Relaxed point defects in BaLaSbO (P4/nmm)

Each is one defect in a periodic cell, named by the atoms that it adds and removes. Nearby atoms may have rearranged, and its site needn't be the most stable one. Unless it was free, the lattice is the bulk crystal's, which may come from another functional.

Sb in place of one La atom (Ba12La11O12Sb13, charge -1, atomic moments summing to 0.4 μB), loosely relaxed in r2SCAN+rVV10:
48
Lattice="-4.8974 9.7947 0 -4.8974 -4.8974 -9.564 -4.8974 -4.8974 9.564" pbc="T T T"
O -8.585 1.288 -8.529
Sb -6.236 -6.094 -6.651
Sb -6.221 -1.083 -6.636
Sb -8.606 5.384 -6.434
La -8.56 1.342 -6.343
La -6.082 -1.257 -3.286
La -6.144 -6.111 -3.185
La -10.987 -1.174 -3.243
La -6.148 3.714 -3.229
Sb -8.575 1.26 -2.95
Sb -8.563 -3.671 -2.931
Sb -3.667 1.239 -2.94
Sb -8.593 6.075 -2.947
O -10.989 -1.206 -1.06
O -6.123 -1.206 -1.091
O -1.25 -1.219 -1.089
O -6.166 -6.133 -1.005
O -6.107 3.682 -1.049
Ba -13.473 -1.264 -0.137
Ba -10.983 -3.67 0.009
Ba -6.13 -3.677 0.003
Ba -8.537 -1.206 -0.017
Ba -3.699 -1.204 -0.027
Ba -6.114 1.25 -0.015
Ba -8.586 3.699 0.001
Ba -3.651 3.719 -0.001
Ba -6.142 6.128 0.009
Ba -11.025 1.215 0.096
Ba -1.224 1.208 0.06
Ba -8.578 -6.208 0.206
O -3.658 -3.614 1.041
O -8.554 1.241 1.049
O -3.679 1.262 1.046
O -8.562 -3.673 1.063
O -13.472 1.042 1.077
Sb -6.006 -6 2.912
Sb -10.894 -1.202 2.918
Sb -6.113 -1.176 2.945
Sb -6.121 3.732 2.93
La -3.716 -3.644 3.242
La -8.543 1.279 3.241
La -3.685 1.302 3.232
La -8.54 -3.68 3.254
La -6.192 -6.163 6.284
La -6.082 -1.228 6.357
Sb -3.672 -3.662 6.649
Sb -8.559 1.222 6.609
O -6.085 -1.231 8.541

Sb in place of one La atom (Ba12La11O12Sb13, charge -3, atomic moments summing to 0.4 μB), relaxed in r2SCAN+rVV10:
48
Lattice="-4.8974 9.7947 0 -4.8974 -4.8974 -9.564 -4.8974 -4.8974 9.564" pbc="T T T"
O -8.628 1.196 -8.506
Sb -6.245 -6.214 -6.657
Sb -6.27 -1.146 -6.631
La -8.638 1.208 -6.322
La -6.144 -6.102 -3.259
La -6.098 -1.246 -3.276
La -6.168 3.81 -3.288
La -11.069 -1.196 -3.216
Sb -8.604 -3.669 -2.936
Sb -3.687 1.214 -2.94
Sb -8.605 1.257 -2.943
Sb -3.775 -3.671 -2.828
O -6.173 -6.119 -1.067
O -6.175 -1.187 -1.076
O -6.144 3.689 -1.077
O -6.14 8.543 -1.084
O -11.034 -1.219 -1.033
Ba -11.049 -3.69 0.018
Ba -6.175 -3.666 -0.021
Ba -13.5 -1.209 0.048
Ba -8.601 -1.199 0.002
Ba -3.701 -1.212 -0.03
Ba -6.174 1.251 -0.003
Ba -8.617 3.678 -0.02
Ba -3.691 3.664 -0.013
Ba -6.159 6.127 0.015
Ba -8.611 -6.149 0.075
Ba -11.081 1.238 0.064
Ba -1.234 1.19 0.08
O -8.615 -8.571 0.551
O -3.732 -3.672 0.996
O -8.595 -3.623 1.072
O -8.587 1.223 1.089
O -3.769 1.237 1.063
Sb -6.025 -5.888 2.901
Sb -10.944 -1.496 2.92
Sb -6.142 -1.194 2.949
Sb -6.173 3.679 2.943
La -3.69 -3.608 3.203
La -3.693 1.238 3.234
La -8.542 -3.693 3.253
La -8.639 1.219 3.285
Sb -11.953 1.146 3.677
La -6.114 -1.271 6.343
La -11.029 3.562 6.285
Sb -8.589 6.098 6.519
Sb -8.516 1.216 6.668
O -6.135 -1.251 8.52

Ba in place of one O atom (Ba13La12O11Sb12, charge +2), relaxed in r2SCAN+rVV10:
48
Lattice="-4.8974 9.7947 0 -4.8974 -4.8974 -9.564 -4.8974 -4.8974 9.564" pbc="T T T"
O -8.606 1.25 -8.613
Sb -6.214 -1.11 -6.792
Sb -6.209 -6.07 -6.709
La -8.671 0.855 -6.484
Ba -3.625 -3.057 -6.291
La -8.558 3.786 -4.973
La -11.073 -1.204 -3.311
La -6.125 -1.176 -3.345
La -5.741 3.691 -3.261
La -6.505 -6.071 -3.238
Sb -8.584 1.275 -3.084
Sb -8.62 -3.6 -3.006
Sb -3.657 -3.635 -2.963
Sb -3.593 1.216 -3.007
O -6.122 -1.176 -1.19
O -6.196 -6.076 -1.104
O -11.031 -1.165 -1.136
O -6.056 3.691 -1.125
O -6.092 8.588 -1.131
Ba -8.572 3.718 -0.178
Ba -8.636 -5.995 -0.064
Ba -11.047 -3.615 -0.09
Ba -6.111 -3.615 -0.055
Ba -8.566 -1.174 -0.119
Ba -3.671 -1.185 -0.104
Ba -1.228 1.237 -0.108
Ba -11.021 1.267 -0.111
Ba -6.116 1.255 -0.068
Ba -3.622 3.666 -0.088
Ba -6.114 6.139 -0.1
Ba -13.461 -1.205 -0.022
O -8.591 1.277 0.937
O -8.573 -3.582 0.977
O -3.638 -3.617 0.951
O -3.66 1.236 0.977
Sb -5.983 -5.908 2.82
Sb -10.936 -1.168 2.836
Sb -6.107 -1.167 2.842
Sb -6.176 3.644 2.83
La -3.674 -3.629 3.128
La -8.552 1.289 3.119
La -8.503 -3.556 3.154
La -3.73 1.233 3.151
La -6.13 -1.186 6.226
La -10.94 3.715 6.256
Sb -8.509 1.273 6.549
Sb -3.714 -3.653 6.618
O -6.109 -1.199 8.41

Ba in place of one O atom (Ba13La12O11Sb12, charge +4), loosely relaxed in r2SCAN+rVV10:
48
Lattice="-4.8974 9.7947 0 -4.8974 -4.8974 -9.564 -4.8974 -4.8974 9.564" pbc="T T T"
O -8.556 1.206 -8.507
Sb -5.931 -5.91 -6.712
Sb -5.888 -1.441 -6.712
La -8.616 1.36 -6.342
La -8.558 6.121 -5.326
La -10.894 -1.333 -3.367
La -10.992 3.671 -3.293
La -6.173 -1.169 -3.203
La -6.068 3.617 -3.201
Sb -8.513 -3.645 -3.015
Sb -8.499 1.231 -3.01
Sb -3.747 1.22 -3.017
Sb -8.57 6.12 -2.46
O -10.971 -1.288 -1.18
O -1.282 -1.237 -1.155
O -10.961 3.682 -1.152
O -6.102 -1.263 -1.05
O -6.138 3.711 -1.048
Ba -8.577 -5.813 -0.468
Ba -13.46 -1.533 -0.466
Ba -10.675 1.182 -0.412
Ba -1.575 1.265 -0.431
Ba -8.511 -1.291 0.017
Ba -6.12 1.223 -0.003
Ba -3.729 3.741 0.019
Ba -11.018 -3.674 0.081
Ba -6.064 -3.696 0.126
Ba -3.719 -1.248 0.128
Ba -8.522 3.695 0.13
Ba -6.176 6.143 0.125
O -8.528 1.201 1.034
O -3.713 1.247 1.031
O -8.584 -3.655 1.054
Ba -8.586 -8.57 1.271
O -8.568 6.122 1.267
Sb -6.123 -1.269 2.919
Sb -11.252 -1.01 2.853
Sb -11.208 3.463 2.855
Sb -6.118 3.716 2.912
La -8.522 -3.812 3.218
La -8.619 1.191 3.199
La -3.62 1.259 3.196
La -8.563 6.125 3.388
La -6.242 -1.11 6.193
La -6.14 -6.12 6.268
Sb -8.623 1.197 6.551
Sb -3.674 -3.673 6.794
O -6.168 -1.161 8.379

Ba in place of one O atom (Ba13La12O11Sb12, charge +3, atomic moments summing to 0.3 μB), relaxed in r2SCAN+rVV10:
48
Lattice="-4.8974 9.7947 0 -4.8974 -4.8974 -9.564 -4.8974 -4.8974 9.564" pbc="T T T"
O -8.6 1.236 -8.636
Sb -6.187 -1.128 -6.785
Sb -6.135 -6.079 -6.697
La -8.647 0.883 -6.51
Ba -3.619 -3.168 -6.341
La -8.564 3.738 -4.862
La -11.074 -1.183 -3.309
La -6.133 -1.169 -3.34
La -6.568 -6.06 -3.232
La -5.664 3.695 -3.25
Sb -8.636 -3.583 -3.007
Sb -3.673 -3.622 -2.958
Sb -8.591 1.25 -3.039
Sb -3.596 1.212 -3.014
O -6.124 -1.174 -1.19
O -6.2 -6.071 -1.114
O -1.2 -1.201 -1.132
O -11.034 -1.147 -1.129
O -6.055 3.696 -1.139
Ba -8.569 3.727 -0.172
Ba -8.639 -5.991 -0.079
Ba -11.036 -3.612 -0.097
Ba -6.113 -3.614 -0.051
Ba -8.562 -1.176 -0.107
Ba -3.678 -1.19 -0.104
Ba -11.009 1.286 -0.113
Ba -6.114 1.258 -0.063
Ba -1.24 1.253 -0.141
Ba -3.616 3.667 -0.091
Ba -6.124 6.134 -0.103
Ba -13.468 -1.216 -0.047
O -8.596 1.281 0.939
O -8.58 -3.588 0.98
O -3.641 -3.616 0.959
O -3.651 1.229 0.975
Sb -6.006 -5.935 2.826
Sb -6.116 -1.163 2.842
Sb -6.161 3.653 2.829
Sb -10.997 -1.169 2.853
La -3.677 -3.638 3.129
La -8.545 1.319 3.117
La -3.724 1.257 3.145
La -8.506 -3.578 3.15
La -6.116 -1.168 6.213
La -10.941 3.719 6.254
Sb -8.502 1.295 6.549
Sb -3.729 -3.651 6.608
O -6.113 -1.184 8.396

Ba in place of one Sb atom (Ba13La12O12Sb11, charge +1), relaxed in r2SCAN+rVV10:
48
Lattice="-4.8974 9.7947 0 -4.8974 -4.8974 -9.564 -4.8974 -4.8974 9.564" pbc="T T T"
O -8.51 1.237 -8.443
Sb -6.02 -6.015 -6.494
Sb -6.049 -1.305 -6.489
La -8.173 6.102 -6.432
La -8.528 1.305 -6.277
Ba -5.287 -3.651 -3.847
La -11.026 -1.274 -3.199
La -6.268 -0.635 -3.206
La -11.393 3.188 -3.243
La -5.945 3.666 -3.187
Sb -8.547 -3.714 -2.896
Sb -8.637 1.338 -2.885
Sb -3.628 1.301 -2.863
O -6.1 -6.071 -1.144
O -6.064 -1.239 -1.108
O -10.977 -1.229 -1.009
O -6.099 3.706 -1.014
O -6.156 8.524 -1.018
Ba -8.567 3.684 -0.056
Ba -8.543 -6.129 0.027
Ba -6.134 -3.675 0.043
Ba -13.438 -1.246 -0.027
Ba -8.508 -1.235 0.048
Ba -3.681 -1.182 0.011
Ba -10.904 1.209 -0.011
Ba -10.958 -3.671 0.064
Ba -1.184 1.194 0.119
Ba -6.081 1.28 0.103
Ba -3.618 3.687 0.075
Ba -6.073 6.118 0.073
O -3.647 -3.647 1.015
O -13.329 1.211 1.017
O -8.506 -3.699 1.123
O -8.501 1.23 1.083
O -3.638 1.233 1.127
Sb -10.905 -1.256 2.95
Sb -10.905 3.674 2.918
Sb -6.08 -1.239 2.973
Sb -6.093 3.707 2.974
La -8.579 6.092 3.216
La -8.47 -3.732 3.312
La -8.487 1.237 3.276
La -3.715 1.242 3.306
La -6.129 -1.26 6.403
La -11.026 3.641 6.366
Sb -8.715 5.952 6.648
Sb -8.532 1.213 6.671
O -6.079 -1.252 8.604

Ba in place of one Sb atom (Ba13La12O12Sb11, charge +3, atomic moments summing to 0.6 μB), loosely relaxed in r2SCAN+rVV10:
48
Lattice="-4.8974 9.7947 0 -4.8974 -4.8974 -9.564 -4.8974 -4.8974 9.564" pbc="T T T"
O -8.503 1.228 -8.424
Sb -10.882 3.802 -6.469
La -8.229 6.119 -6.496
Sb -5.991 -1.336 -6.444
La -8.543 1.303 -6.267
Ba -5.236 -3.676 -3.712
La -11.415 3.142 -3.256
La -11.019 -1.319 -3.205
La -6.309 -0.609 -3.216
La -5.91 3.656 -3.197
Sb -8.543 -3.697 -2.894
Sb -3.633 1.279 -2.852
Sb -8.65 1.374 -2.883
O -6.072 -6.033 -1.205
O -6.033 -1.289 -1.161
O -10.97 -1.236 -1.022
O -6.125 3.725 -1.034
O -6.179 8.493 -1.041
Ba -8.536 -6.111 0.005
Ba -13.438 -1.262 -0.035
Ba -8.501 -1.232 0.041
Ba -3.685 -1.16 0.033
Ba -10.908 1.202 -0.019
Ba -8.569 3.658 -0.028
Ba -10.962 -3.667 0.089
Ba -6.156 -3.676 0.083
Ba -1.188 1.193 0.093
Ba -6.077 1.279 0.115
Ba -3.615 3.685 0.078
Ba -6.05 6.106 0.105
O -3.648 -3.649 0.983
O -13.34 1.214 0.979
O -8.528 -3.688 1.134
O -8.506 1.227 1.084
O -3.632 1.24 1.133
Sb -10.92 3.67 2.916
Sb -10.932 -1.227 2.972
Sb -6.074 -1.235 2.97
Sb -6.091 3.714 2.977
La -8.586 6.091 3.189
La -8.473 -3.707 3.312
La -8.491 1.229 3.273
La -3.705 1.242 3.307
La -6.131 -1.24 6.398
La -10.99 3.663 6.358
Sb -8.55 1.217 6.681
Sb -8.727 5.95 6.655
O -6.078 -1.247 8.593

Ba in place of one Sb atom (Ba13La12O12Sb11, charge +5), relaxed in r2SCAN+rVV10:
48
Lattice="-4.8974 9.7947 0 -4.8974 -4.8974 -9.564 -4.8974 -4.8974 9.564" pbc="T T T"
O -8.559 1.182 -8.462
Sb -11.01 3.65 -6.65
La -8.593 5.947 -6.53
Sb -6.011 -1.345 -6.427
La -8.638 1.258 -6.3
La -6.337 -6.195 -3.253
La -6.824 -0.984 -3.314
La -5.88 3.451 -3.264
La -11.022 -1.281 -3.208
Ba -3.713 -2.136 -3.14
Sb -8.602 -3.672 -2.862
Sb -3.619 1.205 -2.901
Sb -8.693 1.432 -2.883
O -5.738 -1.505 -1.455
O -1.591 -1.543 -1.479
O -6.059 -5.999 -1.111
O -6.183 3.69 -1.125
O -11.022 -1.243 -1.015
Ba -1.266 1.138 -0.109
Ba -8.571 -6.143 0.042
Ba -6.205 -3.663 0.04
Ba -13.44 -1.32 -0.01
Ba -11.003 1.228 -0.02
Ba -6.103 1.183 0.014
Ba -6.058 6.062 0.001
Ba -11.009 -3.734 0.078
Ba -8.624 -1.261 0.133
Ba -8.565 3.579 0.066
Ba -3.669 3.648 0.061
Ba -3.675 -1.176 0.312
O -13.5 1.139 0.947
O -8.579 6.076 0.944
O -8.588 -3.705 1.127
O -8.548 1.173 1.085
O -3.661 1.263 1.118
Sb -6.104 -1.274 2.947
Sb -11.063 -1.252 2.971
Sb -11.119 3.528 3.047
Sb -6.143 3.656 2.974
La -8.539 6.068 3.164
La -8.528 -3.74 3.302
La -8.538 1.141 3.269
La -3.697 1.249 3.298
La -10.344 3.818 6.188
La -6.107 -1.217 6.351
Sb -8.539 1.157 6.659
Sb -8.463 6.203 6.674
O -6.11 -1.297 8.549

Ba in place of one Sb atom (Ba13La12O12Sb11, charge -1), relaxed in r2SCAN+rVV10:
48
Lattice="-4.8974 9.7947 0 -4.8974 -4.8974 -9.564 -4.8974 -4.8974 9.564" pbc="T T T"
O -8.522 1.218 -8.46
La -3.591 -3.588 -6.627
Sb -10.996 3.687 -6.634
Sb -6.061 -1.281 -6.517
La -8.591 1.315 -6.284
Ba -8.618 6.046 -3.568
La -6.362 -6.308 -3.256
La -11.037 -1.24 -3.24
La -6.379 -0.992 -3.154
La -5.825 3.49 -3.147
Sb -8.547 -3.66 -2.905
Sb -3.666 1.15 -2.892
Sb -8.598 1.314 -2.897
O -6.171 -6.154 -1.084
O -6.07 8.6 -1.052
O -11.009 -1.228 -1.039
O -6.178 -1.197 -0.985
O -6.059 3.647 -0.978
Ba -8.588 -6.076 -0.047
Ba -11.013 -3.67 0
Ba -6.155 -3.685 -0.002
Ba -13.457 -1.254 -0.046
Ba -3.661 -1.215 0.01
Ba -10.972 1.228 -0.045
Ba -1.256 1.208 -0.045
Ba -8.574 3.661 -0.014
Ba -6.086 6.136 0.024
Ba -8.593 -1.217 0.105
Ba -6.114 1.226 0.134
Ba -3.643 3.672 0.108
O -8.559 -8.556 0.791
O -8.564 6.126 0.967
O -8.596 -3.657 1.108
O -8.569 1.223 1.107
O -3.663 1.235 1.112
Sb -6.094 -6.085 2.852
Sb -11.076 -1.169 3.047
Sb -6.111 -1.244 2.972
Sb -6.124 3.692 2.975
La -8.618 6.066 3.187
La -8.535 -3.761 3.289
La -3.623 1.199 3.294
La -8.621 1.261 3.294
La -6.142 -1.239 6.329
La -10.965 3.675 6.302
Sb -8.614 6.073 6.555
Sb -8.561 1.195 6.669
O -6.13 -1.227 8.53

Ba in place of one Sb atom (Ba13La12O12Sb11, charge -3), loosely relaxed in r2SCAN+rVV10:
48
Lattice="-4.8974 9.7947 0 -4.8974 -4.8974 -9.564 -4.8974 -4.8974 9.564" pbc="T T T"
O -8.57 1.243 -8.495
Sb -11.052 3.632 -6.662
Sb -6.15 -1.194 -6.641
La -3.676 -3.677 -6.358
La -8.534 1.294 -6.297
Ba -3.68 -3.677 -3.261
La -10.987 3.668 -3.277
La -10.981 -1.241 -3.236
La -6.168 -1.162 -3.228
La -6.079 3.61 -3.224
Sb -8.587 -3.695 -2.914
Sb -8.571 1.177 -2.906
Sb -3.676 1.267 -2.903
O -1.204 -1.2 -1.053
O -11.047 3.643 -1.053
O -11.02 -1.22 -1.046
O -6.164 -1.196 -1.003
O -6.083 3.637 -0.999
Ba -8.575 -6.128 -0.014
Ba -11.02 -3.677 -0.015
Ba -6.158 -3.684 -0.002
Ba -13.467 -1.224 -0.018
Ba -3.671 -1.191 0.017
Ba -11.019 1.22 -0.01
Ba -1.226 1.224 -0.008
Ba -8.576 3.632 0.016
Ba -6.088 6.128 -0.006
Ba -8.575 -1.228 0.054
Ba -6.123 1.219 0.078
Ba -3.669 3.673 0.052
O -13.468 1.22 0.947
O -8.571 6.118 0.94
O -8.572 -3.697 1.071
O -8.579 1.197 1.1
O -3.668 1.246 1.095
Sb -10.992 -1.258 2.917
Sb -10.979 3.705 2.899
Sb -6.114 -1.234 2.963
Sb -6.135 3.678 2.958
La -8.57 6.12 3.174
La -8.609 -3.753 3.27
La -8.671 1.215 3.296
La -3.569 1.222 3.29
La -6.154 -6.122 6.288
La -6.162 -1.213 6.325
Sb -8.551 1.239 6.641
Sb -8.572 6.118 6.568
O -6.122 -1.235 8.515

Ba in place of one Sb atom (Ba13La12O12Sb11, charge +2, atomic moments summing to 0.2 μB), relaxed in r2SCAN+rVV10:
48
Lattice="-4.8974 9.7947 0 -4.8974 -4.8974 -9.564 -4.8974 -4.8974 9.564" pbc="T T T"
O -8.509 1.238 -8.428
Sb -6.034 -1.327 -6.475
Sb -10.899 3.79 -6.484
La -8.224 6.128 -6.458
La -8.536 1.306 -6.264
Ba -5.256 -3.675 -3.738
La -11.395 3.163 -3.258
La -11.02 -1.295 -3.203
La -6.258 -0.635 -3.221
La -5.91 3.633 -3.197
Sb -8.558 -3.705 -2.889
Sb -8.628 1.347 -2.89
Sb -3.614 1.295 -2.848
O -6.069 -6.032 -1.184
O -6.041 -1.279 -1.138
O -10.977 -1.228 -1.017
O -6.117 3.716 -1.03
O -6.163 8.5 -1.03
Ba -8.54 -6.116 0.002
Ba -13.438 -1.248 -0.025
Ba -8.505 -1.234 0.039
Ba -3.677 -1.17 0.018
Ba -10.912 1.214 -0.021
Ba -8.563 3.664 -0.038
Ba -10.966 -3.668 0.081
Ba -6.152 -3.673 0.081
Ba -1.187 1.197 0.102
Ba -6.079 1.271 0.105
Ba -3.615 3.685 0.082
Ba -6.05 6.108 0.091
O -13.337 1.222 1.005
O -8.542 6.146 0.988
O -8.528 -3.694 1.132
O -8.509 1.229 1.079
O -3.64 1.234 1.125
Sb -10.908 3.668 2.916
Sb -10.931 -1.227 2.967
Sb -6.082 -1.239 2.972
Sb -6.096 3.711 2.977
La -8.583 6.095 3.196
La -8.474 -3.734 3.315
La -8.49 1.227 3.272
La -3.709 1.237 3.303
La -6.141 -1.252 6.396
La -10.995 3.658 6.358
Sb -3.839 -3.823 6.654
Sb -8.547 1.224 6.675
O -6.082 -1.245 8.598

Ba in place of one Sb atom (Ba13La12O12Sb11, charge +4, atomic moments summing to 0.2 μB), relaxed in r2SCAN+rVV10:
48
Lattice="-4.8974 9.7947 0 -4.8974 -4.8974 -9.564 -4.8974 -4.8974 9.564" pbc="T T T"
O -8.571 1.157 -8.479
Sb -11.039 3.609 -6.678
La -8.643 5.879 -6.514
Sb -6.014 -1.361 -6.437
La -8.641 1.217 -6.313
Ba -3.516 -2.033 -3.414
La -6.196 -6.109 -3.216
La -10.965 -1.283 -3.199
La -6.756 -1.004 -3.246
La -6.003 3.522 -3.243
Sb -8.607 -3.689 -2.871
Sb -3.72 1.262 -2.907
Sb -8.7 1.368 -2.878
O -1.507 -1.465 -1.508
O -5.979 -1.346 -1.237
O -6.094 -6.06 -1.051
O -6.185 3.698 -1.086
O -11.02 -1.256 -1.008
Ba -1.275 1.102 -0.141
Ba -6.197 -3.677 0.027
Ba -13.421 -1.337 -0.003
Ba -11.008 1.216 -0.001
Ba -6.13 1.193 0.013
Ba -3.683 3.625 0.042
Ba -6.084 6.099 -0.032
Ba -8.579 -6.172 0.07
Ba -10.998 -3.757 0.06
Ba -8.606 -1.264 0.117
Ba -8.57 3.614 0.064
Ba -3.718 -1.197 0.177
O -13.522 1.107 0.953
O -8.591 6.09 0.983
O -8.58 -3.715 1.133
O -8.574 1.184 1.095
O -3.665 1.218 1.1
Sb -6.106 -1.272 2.947
Sb -11.068 -1.277 2.951
Sb -6.152 3.641 2.981
Sb -11.158 3.504 3.11
La -8.519 6.12 3.181
La -8.558 -3.706 3.307
La -8.54 1.129 3.27
La -3.681 1.202 3.279
La -10.196 3.83 6.19
La -6.1 -1.259 6.359
Sb -8.509 1.146 6.669
Sb -8.401 6.263 6.669
O -6.11 -1.322 8.556

Ba in place of one Sb atom (Ba13La12O12Sb11, charge -2, atomic moments summing to 0.4 μB), relaxed in r2SCAN+rVV10:
48
Lattice="-4.8974 9.7947 0 -4.8974 -4.8974 -9.564 -4.8974 -4.8974 9.564" pbc="T T T"
O -8.557 1.233 -8.485
Sb -6.155 -6.154 -6.669
Sb -6.136 -1.219 -6.604
La -8.568 6.122 -6.421
La -8.559 1.301 -6.295
Ba -3.683 -3.678 -3.309
La -11.066 3.622 -3.269
La -11 -1.231 -3.234
La -6.277 -1.071 -3.207
La -5.962 3.525 -3.204
Sb -8.57 -3.677 -2.912
Sb -8.584 1.226 -2.905
Sb -3.663 1.221 -2.918
O -6.165 -6.153 -1.057
O -6.084 8.595 -1.054
O -11.015 -1.222 -1.04
O -6.162 -1.199 -1.011
O -6.08 3.64 -1.007
Ba -8.583 -6.12 -0.014
Ba -11.019 -3.676 -0.009
Ba -6.169 -3.682 0.004
Ba -13.459 -1.23 -0.017
Ba -3.665 -1.195 0.003
Ba -11.009 1.225 -0.007
Ba -1.236 1.219 -0.006
Ba -8.578 3.635 -0.003
Ba -6.08 6.125 -0.001
Ba -8.585 -1.228 0.07
Ba -6.121 1.219 0.099
Ba -3.659 3.672 0.07
O -13.468 1.222 0.932
O -8.572 6.117 0.922
O -8.586 -3.687 1.087
O -8.574 1.204 1.094
O -3.671 1.238 1.094
Sb -10.985 3.703 2.881
Sb -11.001 -1.234 2.953
Sb -6.117 -1.242 2.962
Sb -6.134 3.681 2.961
La -8.571 6.115 3.155
La -8.586 -3.76 3.276
La -8.631 1.232 3.287
La -3.612 1.211 3.286
La -6.086 -6.085 6.298
La -6.146 -1.229 6.329
Sb -8.564 1.221 6.645
Sb -8.569 6.117 6.567
O -6.126 -1.232 8.523

Ba in place of one La atom (Ba13La11O12Sb12, charge -1), loosely relaxed in r2SCAN+rVV10:
48
Lattice="-4.8974 9.7947 0 -4.8974 -4.8974 -9.564 -4.8974 -4.8974 9.564" pbc="T T T"
O -8.605 1.221 -8.506
Sb -6.233 -6.169 -6.611
Sb -6.212 -1.176 -6.613
La -8.606 1.229 -6.326
Ba -3.709 -3.667 -6.227
La -6.156 -6.125 -3.235
La -11.054 -1.214 -3.238
La -6.149 -1.229 -3.229
La -6.155 3.678 -3.229
Sb -8.601 -3.668 -2.927
Sb -8.602 1.229 -2.932
Sb -3.704 1.214 -2.933
Sb -3.705 -3.667 -2.822
O -6.155 -6.127 -1.057
O -11.043 -1.231 -1.061
O -1.247 -1.223 -1.058
O -6.16 -1.218 -1.048
O -6.14 3.664 -1.049
Ba -8.6 -6.134 -0.01
Ba -11.045 -3.675 0.024
Ba -6.147 -3.681 0.022
Ba -13.494 -1.217 -0.014
Ba -8.605 -1.227 -0.005
Ba -3.696 -1.226 0.005
Ba -11.053 1.222 0.021
Ba -6.149 1.222 0.017
Ba -1.245 1.22 0.023
Ba -8.604 3.672 0.006
Ba -3.696 3.672 -0.001
Ba -6.153 6.124 0.028
O -8.602 -8.574 0.809
O -8.591 -3.673 1.061
O -3.702 -3.674 1.051
O -8.58 1.213 1.064
O -3.722 1.231 1.07
Sb -10.973 -1.29 2.941
Sb -6.15 -1.221 2.94
Sb -6.084 -6.058 2.957
Sb -6.149 3.66 2.961
La -8.599 -3.68 3.242
La -3.702 -3.676 3.237
La -8.599 1.222 3.241
La -3.712 1.231 3.247
La -6.15 -6.116 6.328
La -6.148 -1.234 6.33
Sb -3.703 -3.672 6.568
Sb -8.599 1.221 6.635
O -6.155 -1.219 8.507

La in place of one O atom (Ba12La13O11Sb12, charge +1), loosely relaxed in r2SCAN+rVV10:
48
Lattice="-4.8974 9.7947 0 -4.8974 -4.8974 -9.564 -4.8974 -4.8974 9.564" pbc="T T T"
O -8.549 1.187 -8.547
Sb -10.875 3.805 -6.751
Sb -5.925 -1.402 -6.732
La -8.58 1.329 -6.371
La -8.605 6.051 -5.492
La -10.921 -1.325 -3.388
La -10.919 3.762 -3.334
La -6.099 -1.227 -3.228
La -6.141 3.673 -3.235
Sb -8.527 -3.645 -3.03
Sb -8.502 1.205 -3.019
Sb -3.722 1.242 -3.014
Sb -3.671 -3.655 -2.47
O -10.976 -1.292 -1.218
O -10.976 3.688 -1.172
O -1.262 -1.228 -1.149
O -6.133 3.684 -1.054
O -6.122 -1.238 -1.046
Ba -8.568 -5.89 -0.445
Ba -13.464 -1.447 -0.401
Ba -10.754 1.198 -0.426
Ba -1.464 1.258 -0.364
Ba -11.019 -3.678 0.012
Ba -8.538 -1.269 -0.035
Ba -6.124 1.223 -0.031
Ba -3.714 3.712 -0.042
Ba -6.073 -3.689 0.084
Ba -3.692 -1.245 0.071
Ba -8.555 3.704 0.073
Ba -6.165 6.137 0.076
O -8.589 -3.649 1.015
O -8.54 1.205 0.999
O -3.71 1.247 1.008
O -3.671 -3.668 1.213
La -13.396 1.271 1.543
Sb -6.282 -6.279 2.847
Sb -11.206 -1.07 2.826
Sb -6.131 -1.246 2.88
Sb -6.127 3.689 2.879
La -8.561 -3.785 3.191
La -8.66 1.2 3.166
La -3.583 1.252 3.173
La -3.663 -3.66 3.351
La -6.234 -1.13 6.177
La -6.206 -6.167 6.256
Sb -8.622 1.207 6.534
Sb -8.569 6.117 6.733
O -6.172 -1.163 8.349

La in place of one O atom (Ba12La13O11Sb12, charge +3, atomic moments summing to 1.2 μB), loosely relaxed in r2SCAN+rVV10:
48
Lattice="-4.8974 9.7947 0 -4.8974 -4.8974 -9.564 -4.8974 -4.8974 9.564" pbc="T T T"
O -8.547 1.206 -8.546
Sb -5.956 -5.942 -6.749
Sb -5.912 -1.414 -6.749
La -8.598 1.353 -6.384
La -3.588 -3.558 -5.352
La -10.884 -1.321 -3.396
La -10.963 3.708 -3.31
La -6.154 -1.189 -3.232
La -6.098 3.637 -3.233
Sb -8.52 -3.668 -3.019
Sb -8.512 1.218 -3.024
Sb -3.742 1.225 -3.033
Sb -8.578 6.11 -2.456
O -10.965 -1.289 -1.219
O -1.274 -1.237 -1.185
O -10.974 3.678 -1.169
O -6.11 -1.247 -1.073
O -6.129 3.698 -1.073
Ba -13.458 -1.488 -0.488
Ba -8.579 -5.912 -0.402
Ba -10.764 1.183 -0.388
Ba -1.518 1.259 -0.44
Ba -11.008 -3.672 0.019
Ba -8.523 -1.272 -0.024
Ba -6.118 1.228 -0.024
Ba -3.715 3.732 -0.02
Ba -6.086 -3.695 0.079
Ba -3.711 -1.249 0.083
Ba -8.54 3.69 0.087
Ba -6.167 6.139 0.085
O -8.592 -3.652 1.024
O -8.542 1.201 1.003
O -3.702 1.245 1.004
O -3.673 -3.672 1.213
La -13.547 1.12 1.564
Sb -11.226 -1.028 2.817
Sb -11.179 3.504 2.806
Sb -6.124 -1.252 2.89
Sb -6.114 3.704 2.888
La -8.54 -3.78 3.188
La -8.623 1.197 3.166
La -3.606 1.252 3.165
La -8.567 6.122 3.336
La -6.152 -6.127 6.238
La -6.217 -1.114 6.173
Sb -8.621 1.199 6.527
Sb -3.675 -3.675 6.739
O -6.17 -1.158 8.351
